Relaxed structures from a DFT study of SiH2I adsorbed on Mo(110)

They can include metastable forms and reference structures, such as a clean host or a free molecule. Learned potentials proposed many of the starting structures, and made any amorphous part.

A slab (H2IMo64Si), relaxed in rev-vdW-DF2 with the first 32 atoms held:
68
Lattice="10.9074 0 0 -3.6358 10.2836 0 0 0 25" pbc="T T F"
Mo 0 0 6
Mo 2.727 0 6
Mo 5.454 0 6
Mo 8.181 0 6
Mo -0.909 2.571 6
Mo 1.818 2.571 6
Mo 4.545 2.571 6
Mo 7.272 2.571 6
Mo -1.818 5.142 6
Mo 0.909 5.142 6
Mo 3.636 5.142 6
Mo 6.363 5.142 6
Mo -2.727 7.713 6
Mo 0 7.713 6
Mo 2.727 7.713 6
Mo 5.454 7.713 6
Mo 0.909 1.285 8.226
Mo 3.636 1.285 8.226
Mo 6.363 1.285 8.226
Mo 9.089 1.285 8.226
Mo 0 3.856 8.226
Mo 2.727 3.856 8.226
Mo 5.454 3.856 8.226
Mo 8.181 3.856 8.226
Mo -0.909 6.427 8.226
Mo 1.818 6.427 8.226
Mo 4.545 6.427 8.226
Mo 7.272 6.427 8.226
Mo -1.818 8.998 8.226
Mo 0.909 8.998 8.226
Mo 3.636 8.998 8.226
Mo 6.363 8.998 8.226
Mo 7.298 2.593 10.434
Mo -0.009 7.687 10.442
Mo 0.001 0.004 10.459
Mo 5.449 0.014 10.453
Mo 8.179 0.002 10.467
Mo -0.905 2.568 10.459
Mo 1.828 2.567 10.468
Mo 4.563 2.583 10.461
Mo -1.813 5.147 10.468
Mo 0.913 5.138 10.459
Mo 3.634 5.144 10.459
Mo 6.36 5.146 10.47
Mo 2.721 7.72 10.467
Mo 5.448 7.72 10.469
Mo 8.176 7.715 10.472
Mo -0.902 10.273 10.473
Mo 0.883 1.288 12.622
Mo 6.394 1.293 12.601
Mo 9.104 1.27 12.612
Mo 8.168 3.848 12.592
Mo -0.004 3.851 12.594
Mo 2.711 3.889 12.62
Mo 5.444 3.866 12.601
Mo -0.917 6.42 12.594
Mo 1.835 6.393 12.609
Mo 4.533 6.449 12.605
Mo 7.28 6.417 12.605
Mo 0.916 8.945 12.628
Mo -1.844 9 12.589
Mo 3.651 8.995 12.642
Mo 6.342 9.001 12.609
Mo 3.558 1.342 12.673
Si 5.069 0.325 14.48
H 3.535 1.137 14.51
H 0.74 9.071 14.471
I 5.424 0.381 16.922

A slab (H2IMo64Si), relaxed in rev-vdW-DF2 with the first 32 atoms held:
68
Lattice="10.9074 0 0 -3.6358 10.2836 0 0 0 25" pbc="T T F"
Mo 0 0 6
Mo 2.727 0 6
Mo 5.454 0 6
Mo 8.181 0 6
Mo -0.909 2.571 6
Mo 1.818 2.571 6
Mo 4.545 2.571 6
Mo 7.272 2.571 6
Mo -1.818 5.142 6
Mo 0.909 5.142 6
Mo 3.636 5.142 6
Mo 6.363 5.142 6
Mo -2.727 7.713 6
Mo 0 7.713 6
Mo 2.727 7.713 6
Mo 5.454 7.713 6
Mo 0.909 1.285 8.226
Mo 3.636 1.285 8.226
Mo 6.363 1.285 8.226
Mo 9.089 1.285 8.226
Mo 0 3.856 8.226
Mo 2.727 3.856 8.226
Mo 5.454 3.856 8.226
Mo 8.181 3.856 8.226
Mo -0.909 6.427 8.226
Mo 1.818 6.427 8.226
Mo 4.545 6.427 8.226
Mo 7.272 6.427 8.226
Mo -1.818 8.998 8.226
Mo 0.909 8.998 8.226
Mo 3.636 8.998 8.226
Mo 6.363 8.998 8.226
Mo 7.253 2.55 10.434
Mo 0.013 7.738 10.433
Mo 0 0.001 10.452
Mo 2.722 0.014 10.452
Mo 5.454 0 10.463
Mo 1.806 2.579 10.46
Mo 4.53 2.571 10.452
Mo 9.994 2.563 10.47
Mo -1.81 5.136 10.474
Mo 0.914 5.149 10.47
Mo 3.634 5.142 10.452
Mo 6.367 5.139 10.475
Mo -2.723 7.711 10.474
Mo 2.734 7.712 10.462
Mo 5.46 7.708 10.472
Mo 4.548 10.277 10.463
Mo 0.905 1.278 12.621
Mo 3.627 1.292 12.581
Mo 6.378 1.271 12.586
Mo 9.102 1.27 12.607
Mo 8.141 3.789 12.635
Mo 2.732 3.863 12.621
Mo 5.405 3.877 12.609
Mo 1.837 6.422 12.606
Mo 4.542 6.445 12.603
Mo -0.859 6.487 12.635
Mo -1.854 9.037 12.61
Mo 0.928 8.988 12.586
Mo 3.617 9.012 12.619
Mo 6.345 8.995 12.603
Mo 0.053 3.819 12.667
Mo 7.267 6.43 12.707
H 6.827 4.634 13.737
H -2.091 7.442 13.739
Si -1.484 4.906 14.429
I 9.01 5.197 16.836

A slab (H2IMo64Si), relaxed in rev-vdW-DF2 with the first 32 atoms held:
68
Lattice="10.9074 0 0 -3.6358 10.2836 0 0 0 25" pbc="T T F"
Mo 0 0 6
Mo 2.727 0 6
Mo 5.454 0 6
Mo 8.181 0 6
Mo -0.909 2.571 6
Mo 1.818 2.571 6
Mo 4.545 2.571 6
Mo 7.272 2.571 6
Mo -1.818 5.142 6
Mo 0.909 5.142 6
Mo 3.636 5.142 6
Mo 6.363 5.142 6
Mo -2.727 7.713 6
Mo 0 7.713 6
Mo 2.727 7.713 6
Mo 5.454 7.713 6
Mo 0.909 1.285 8.226
Mo 3.636 1.285 8.226
Mo 6.363 1.285 8.226
Mo 9.089 1.285 8.226
Mo 0 3.856 8.226
Mo 2.727 3.856 8.226
Mo 5.454 3.856 8.226
Mo 8.181 3.856 8.226
Mo -0.909 6.427 8.226
Mo 1.818 6.427 8.226
Mo 4.545 6.427 8.226
Mo 7.272 6.427 8.226
Mo -1.818 8.998 8.226
Mo 0.909 8.998 8.226
Mo 3.636 8.998 8.226
Mo 6.363 8.998 8.226
Mo 8.173 0.013 10.449
Mo 0.898 5.132 10.438
Mo 2.733 0.001 10.455
Mo -0.885 2.582 10.451
Mo 1.829 2.568 10.463
Mo 4.554 2.568 10.458
Mo 7.286 2.58 10.465
Mo 3.632 5.143 10.471
Mo 6.352 5.147 10.45
Mo 9.08 5.144 10.471
Mo -0.001 7.71 10.467
Mo 2.728 7.692 10.463
Mo 5.442 7.722 10.481
Mo 8.171 7.715 10.46
Mo 1.824 10.261 10.464
Mo 7.27 10.281 10.47
Mo 0.971 1.253 12.606
Mo 3.628 1.282 12.623
Mo 9.151 1.308 12.635
Mo 0.02 3.835 12.598
Mo 2.723 3.832 12.588
Mo 5.448 3.863 12.617
Mo 8.133 3.904 12.601
Mo -0.91 6.429 12.607
Mo 1.757 6.431 12.598
Mo 4.629 6.365 12.649
Mo 7.27 6.455 12.609
Mo -1.832 8.987 12.611
Mo 0.844 9.037 12.606
Mo 6.377 9.018 12.637
Mo 6.318 1.312 12.668
Mo 3.627 8.986 12.665
H 9.46 2.984 13.684
Si 7.835 0.371 14.511
H 6.416 1.364 14.53
I 3.163 7.159 14.904
